Relaxed structures from a DFT study of interstitial C next to interstitial N in SiC (P63mc); 4H polytype

They can include metastable forms, forms that only their symmetry keeps from distorting, and reference structures, such as a clean host or a free molecule. Many lattices were held, and may come from another functional. Learned potentials proposed many of the starting structures, and made any amorphous part.

A supercell with the defect (49 C, 1 N and 48 Si atoms, charge +1), relaxed in r2SCAN:
98
Lattice="9.2337 5.3311 0 -9.2337 5.3311 0 0 5.3311 10.0772" pbc="T T T"
Si -4.617 2.727 0.013
Si -1.636 2.663 0.014
Si -6.186 5.346 0.001
Si -0.002 5.297 0
Si 6.191 5.347 0
Si 3.19 5.472 0.023
Si -4.441 8.03 0.015
Si -1.486 7.967 0.011
Si 1.56 7.977 0.006
Si -0.048 10.574 0.021
Si 1.223 2.486 0.091
C 1.494 2.645 1.909
C -1.562 2.654 1.897
C -6.164 5.334 1.887
C -3.084 5.337 1.88
C -0.004 5.32 1.883
C 3.088 5.328 1.883
C 6.157 5.326 1.886
C -4.617 8.018 1.869
C -1.54 7.985 1.896
C 1.536 7.984 1.9
C 4.609 8.003 1.901
C -0.018 10.635 1.91
Si -1.549 4.434 2.513
Si 1.529 4.438 2.508
Si -4.617 4.451 2.511
Si 4.626 4.455 2.527
Si -6.163 7.114 2.487
Si -3.078 7.104 2.52
Si -0.009 7.092 2.524
Si 3.075 7.117 2.542
Si 6.149 7.099 2.519
Si -1.547 9.757 2.538
Si 1.536 9.763 2.535
Si -0.034 1.748 2.552
C -1.546 4.429 4.403
C 1.541 4.443 4.406
C -6.15 7.136 4.37
C -3.093 7.109 4.405
C -0.026 7.089 4.408
C 3.082 7.119 4.446
C 6.174 7.095 4.393
C -4.617 9.791 4.412
C -1.541 9.765 4.429
C 1.555 9.767 4.445
C 4.629 9.782 4.396
C 0.006 12.421 4.428
Si -3.071 5.336 5.027
Si -0.014 5.31 5.031
Si 3.072 5.339 5.048
Si -7.688 7.997 5.031
Si -4.62 8.022 5.02
Si -1.563 7.99 5.039
Si 1.498 7.972 5.043
Si 4.662 8.004 4.995
Si 7.708 7.984 5.028
Si -3.075 10.667 5.043
Si 3.106 10.703 4.987
Si 0.004 10.646 5.055
C -0.053 5.246 6.914
C 1.236 7.821 6.911
C -1.637 7.989 6.92
C 4.846 8.015 6.86
C -4.61 8.089 6.903
C 0.025 10.626 6.945
C -6.175 10.7 6.941
C -3.075 10.694 6.931
C 6.172 10.673 6.925
C 3.207 10.862 6.855
C -1.46 13.291 6.907
C 1.569 13.316 6.923
Si 3.69 9.244 7.45
Si 6.325 8.889 7.544
Si 4.704 11.701 7.544
Si 1.435 6.106 7.574
Si -1.54 6.218 7.56
Si -6.154 8.911 7.558
Si -3.109 8.937 7.554
Si -0.15 8.853 7.576
Si -1.517 11.543 7.559
Si 1.579 11.531 7.553
Si -4.617 11.6 7.553
Si 0.029 14.165 7.553
C 2.232 8.401 7.744
C 2.412 8.504 9.071
N 3.624 9.206 9.342
C 6.278 8.9 9.442
C 1.585 11.496 9.449
C -4.645 11.622 9.448
C 4.69 11.65 9.446
C 1.439 6.098 9.469
C -1.536 6.218 9.456
C -6.16 8.898 9.454
C -3.122 8.932 9.451
C -0.156 8.862 9.467
C -1.528 11.544 9.452
C 0.02 14.152 9.451
Si -3.082 10.69 10.071

A supercell with the defect (49 C, 1 N and 48 Si atoms, charge +1), relaxed in HSE06:
98
Lattice="9.2337 5.3311 0 -9.2337 5.3311 0 0 5.3311 10.0772" pbc="T T T"
Si -4.617 2.727 0.014
Si -1.637 2.663 0.014
Si -6.186 5.345 0
Si -0.002 5.298 -0.001
Si 6.191 5.348 -0.001
Si 3.191 5.471 0.022
Si -4.442 8.031 0.014
Si -1.487 7.967 0.011
Si 1.56 7.977 0.006
Si -0.049 10.573 0.021
Si 1.22 2.485 0.09
C 1.494 2.645 1.909
C -1.561 2.654 1.897
C -6.164 5.333 1.887
C -3.084 5.337 1.879
C -0.005 5.32 1.884
C 3.087 5.327 1.883
C 6.157 5.326 1.886
C -4.617 8.019 1.869
C -1.54 7.985 1.896
C 1.536 7.984 1.901
C 4.609 8.002 1.901
C -0.018 10.635 1.911
Si -1.549 4.434 2.513
Si 1.529 4.438 2.509
Si -4.617 4.451 2.511
Si 4.626 4.455 2.528
Si -6.164 7.114 2.487
Si -3.078 7.104 2.52
Si -0.009 7.092 2.524
Si 3.075 7.116 2.542
Si 6.15 7.099 2.519
Si -1.548 9.757 2.538
Si 1.536 9.763 2.535
Si -0.034 1.748 2.552
C -1.546 4.429 4.403
C 1.541 4.443 4.406
C -6.15 7.136 4.37
C -3.093 7.109 4.405
C -0.026 7.088 4.408
C 3.082 7.119 4.446
C 6.174 7.094 4.393
C -4.617 9.792 4.412
C -1.541 9.765 4.429
C 1.555 9.767 4.445
C 4.629 9.782 4.397
C 0.006 12.42 4.428
Si -3.072 5.336 5.027
Si -0.014 5.309 5.031
Si 3.072 5.339 5.048
Si -7.688 7.997 5.03
Si -4.62 8.022 5.02
Si -1.562 7.99 5.038
Si 1.498 7.971 5.044
Si 4.662 8.003 4.994
Si 7.708 7.984 5.027
Si -3.074 10.667 5.043
Si 3.106 10.704 4.987
Si 0.004 10.646 5.055
C -0.054 5.245 6.914
C 1.237 7.822 6.912
C -1.638 7.989 6.92
C 4.849 8.015 6.86
C -4.61 8.091 6.903
C 0.025 10.626 6.946
C -6.175 10.7 6.941
C -3.075 10.695 6.931
C 6.171 10.672 6.926
C 3.208 10.864 6.855
C -1.458 13.29 6.906
C 1.57 13.316 6.923
Si 6.327 8.889 7.544
Si 3.692 9.246 7.452
Si 4.704 11.703 7.544
Si 1.434 6.106 7.575
Si -1.54 6.218 7.559
Si -6.154 8.911 7.558
Si -3.108 8.938 7.554
Si -0.15 8.853 7.576
Si -1.517 11.543 7.559
Si 1.579 11.531 7.553
Si -4.618 11.6 7.553
Si 0.03 14.164 7.553
C 2.232 8.401 7.746
C 2.413 8.505 9.069
N 3.62 9.204 9.34
C 6.278 8.901 9.441
C 1.585 11.496 9.45
C -4.645 11.622 9.448
C 4.69 11.65 9.446
C 1.439 6.098 9.469
C -1.535 6.219 9.456
C -6.16 8.898 9.455
C -3.123 8.933 9.45
C -0.156 8.862 9.467
C -1.529 11.544 9.452
C 0.02 14.152 9.451
Si -3.082 10.691 10.071

A supercell with the defect (49 C, 1 N and 48 Si atoms, charge +1), relaxed in PBEsol:
98
Lattice="9.2337 5.3311 0 -9.2337 5.3311 0 0 5.3311 10.0772" pbc="T T T"
Si -4.618 2.728 0.015
Si -1.638 2.663 0.015
Si -6.185 5.346 0
Si -0.001 5.298 -0.001
Si 3.189 5.475 0.026
Si -4.439 8.027 0.016
Si -1.486 7.965 0.012
Si 1.561 7.976 0.006
Si -0.05 10.572 0.022
Si 1.218 2.484 0.097
C 1.493 2.645 1.916
C -1.561 2.654 1.897
C -6.165 5.333 1.887
C -3.085 5.337 1.879
C -0.005 5.319 1.883
C 3.086 5.327 1.886
C 6.157 5.325 1.885
C -4.618 8.018 1.871
C -1.542 7.985 1.896
C 1.535 7.984 1.901
C 4.608 8.001 1.902
C -0.018 10.635 1.911
Si -1.55 4.434 2.513
Si 1.528 4.438 2.511
Si -4.618 4.45 2.511
Si 4.626 4.454 2.529
Si -6.164 7.115 2.487
Si -3.079 7.103 2.521
Si -0.01 7.091 2.523
Si 3.074 7.115 2.543
Si 6.149 7.098 2.518
Si -1.549 9.756 2.539
Si 1.536 9.763 2.535
Si -0.035 1.747 2.554
C -1.547 4.429 4.403
C 1.54 4.443 4.407
C -6.151 7.138 4.369
C -3.094 7.108 4.406
C -0.027 7.088 4.407
C 3.082 7.119 4.446
C 6.175 7.093 4.391
C -4.617 9.792 4.413
C -1.541 9.764 4.429
C 1.555 9.767 4.444
C 4.628 9.781 4.397
C 0.006 12.419 4.429
Si -3.073 5.335 5.028
Si -0.015 5.31 5.031
Si 3.071 5.338 5.049
Si -7.688 7.997 5.031
Si -4.62 8.021 5.021
Si -1.562 7.989 5.038
Si 1.498 7.972 5.04
Si 4.662 8.001 4.992
Si 7.708 7.984 5.027
Si -3.075 10.667 5.044
Si 3.104 10.705 4.984
Si 0.004 10.645 5.056
C -0.056 5.245 6.913
C 1.238 7.822 6.905
C -1.639 7.988 6.919
C 4.854 8.007 6.856
C -4.611 8.095 6.902
C 0.025 10.625 6.946
C -6.175 10.701 6.942
C -3.074 10.696 6.932
C 6.168 10.671 6.927
C 3.204 10.873 6.851
C -1.455 13.288 6.905
C 1.571 13.315 6.924
Si 3.704 9.252 7.442
Si 6.33 8.888 7.545
Si 4.706 11.707 7.545
Si 1.436 6.105 7.575
Si -1.539 6.219 7.56
Si -6.155 8.912 7.559
Si -3.108 8.939 7.555
Si -0.151 8.855 7.576
Si -1.517 11.542 7.559
Si 1.577 11.531 7.553
Si -4.619 11.599 7.553
Si 0.031 14.164 7.553
C 2.233 8.402 7.74
C 2.415 8.506 9.074
N 3.624 9.206 9.341
C 6.28 8.902 9.439
C 1.583 11.496 9.45
C -4.646 11.621 9.448
C 4.692 11.651 9.445
C 1.441 6.098 9.467
C -1.533 6.219 9.456
C -6.161 8.898 9.454
C -3.123 8.934 9.45
C -0.155 8.864 9.466
C -1.528 11.543 9.451
C 0.022 14.151 9.451
Si -3.082 10.692 10.071
Si 6.19 10.677 10.076

A supercell with the defect (49 C, 1 N and 48 Si atoms, charge +1), relaxed in RPBE:
98
Lattice="9.2337 5.3311 0 -9.2337 5.3311 0 0 5.3311 10.0772" pbc="T T T"
Si -4.618 2.729 0.015
Si -1.638 2.663 0.015
Si -6.185 5.346 0
Si -0.001 5.298 -0.001
Si 3.189 5.478 0.027
Si -4.436 8.025 0.018
Si -1.485 7.965 0.012
Si 1.561 7.976 0.006
Si -0.05 10.572 0.023
Si 1.216 2.483 0.097
C 1.495 2.646 1.915
C -1.561 2.654 1.897
C -6.165 5.333 1.887
C -3.085 5.337 1.879
C -0.005 5.32 1.883
C 3.085 5.327 1.886
C 6.157 5.325 1.885
C -4.618 8.017 1.872
C -1.541 7.985 1.896
C 1.536 7.984 1.901
C 4.608 8.001 1.902
C -0.018 10.635 1.911
Si -1.55 4.434 2.513
Si 1.528 4.439 2.511
Si -4.618 4.45 2.511
Si 4.625 4.454 2.529
Si -6.163 7.114 2.487
Si -3.079 7.103 2.522
Si -0.01 7.091 2.523
Si 3.074 7.116 2.544
Si 6.149 7.098 2.518
Si -1.549 9.756 2.539
Si 1.536 9.763 2.535
Si -0.034 1.747 2.553
C -1.547 4.429 4.403
C 1.54 4.444 4.407
C -6.151 7.138 4.369
C -3.094 7.108 4.406
C -0.027 7.088 4.406
C 3.082 7.119 4.446
C 6.175 7.093 4.391
C -4.618 9.792 4.413
C -1.541 9.764 4.429
C 1.555 9.767 4.444
C 4.628 9.781 4.396
C 0.006 12.42 4.429
Si -3.073 5.335 5.028
Si -0.015 5.31 5.03
Si 3.071 5.339 5.049
Si -7.688 7.997 5.031
Si -4.621 8.021 5.02
Si -1.562 7.989 5.038
Si 1.498 7.972 5.038
Si 4.662 8.001 4.991
Si 7.708 7.983 5.026
Si -3.075 10.667 5.044
Si 3.104 10.705 4.984
Si 0.004 10.645 5.055
C -0.057 5.245 6.913
C 1.236 7.821 6.902
C -1.64 7.987 6.919
C 4.854 8.006 6.856
C -4.611 8.094 6.902
C 0.025 10.625 6.946
C -6.175 10.701 6.942
C -3.074 10.696 6.932
C 6.167 10.67 6.926
C 3.202 10.873 6.851
C -1.455 13.288 6.904
C 1.57 13.316 6.924
Si 3.704 9.253 7.443
Si 6.33 8.888 7.545
Si 4.704 11.706 7.545
Si 1.435 6.105 7.574
Si -1.54 6.218 7.56
Si -6.156 8.912 7.559
Si -3.108 8.939 7.555
Si -0.15 8.854 7.576
Si -1.517 11.541 7.559
Si 1.576 11.531 7.553
Si -4.619 11.598 7.553
Si 0.031 14.164 7.554
C 2.235 8.403 7.738
C 2.412 8.504 9.075
N 3.627 9.208 9.346
C 6.282 8.901 9.44
C 1.583 11.496 9.45
C -4.646 11.62 9.448
C 4.692 11.652 9.445
C 1.441 6.097 9.468
C -1.533 6.219 9.456
C -6.16 8.898 9.454
C -3.122 8.934 9.45
C -0.157 8.865 9.466
C -1.528 11.543 9.451
C 0.022 14.151 9.451
Si -3.082 10.692 10.071
Si 6.19 10.678 10.076
